Relaxed structures: R3m BaTiO3(11-20) on Pm-3m BaSnO3(110)

1 cell of BaTiO3(11-20) on 1 of BaSnO3(110), with [1-10-1] along [001]; the film is strained by +3.1% and +2.8% in the plane and −0.6% along its normal. The learned potential PET-MAD placed the film on the substrate, for up to three pairs of terminations. DFT then relaxed up to 6 Å on each side of the interface, with the rest of the substrate held and the rest of the film rigid, and the same atoms of each slab alone.

The strained slab of R3m BaTiO3(11-20) alone (7 Ba, 21 O and 7 Ti atoms), relaxed in r2SCAN+rVV10:
35
Lattice="4.1233 0 0 0 5.8312 0 0 0 33.6" pbc="T T F"
O 2.033 1.363 7.277
Ba 0.023 2.789 8.289
Ti 2.145 0.144 8.507
O 4.03 5.625 8.462
O 2.013 4.078 9.67
O 2.036 1.263 9.93
O 4.02 2.798 11.15
Ti 2.181 2.945 11.15
Ba 0.035 5.751 11.229
O 2.026 4.225 12.516
O 2.03 1.308 12.646
Ti 2.166 0.046 13.991
Ba 0.039 2.867 13.991
O 4.027 5.702 13.991
O 2.027 1.262 15.379
O 2.029 4.18 15.414
O 4.027 2.786 16.8
Ti 2.166 2.961 16.799
Ba 0.039 5.783 16.799
O 2.029 1.264 18.223
O 2.027 4.178 18.188
Ti 2.166 0.046 19.608
Ba 0.039 2.867 19.608
O 4.027 5.702 19.609
O 2.027 1.262 20.996
O 2.029 4.18 21.032
O 4.018 2.793 22.441
Ti 2.18 2.939 22.444
Ba 0.043 5.745 22.376
O 2.035 1.274 23.69
O 2.01 4.096 23.9
Ti 2.152 0.159 25.114
O 4.027 5.618 25.173
Ba 0.035 2.809 25.307
O 2.029 1.382 26.338
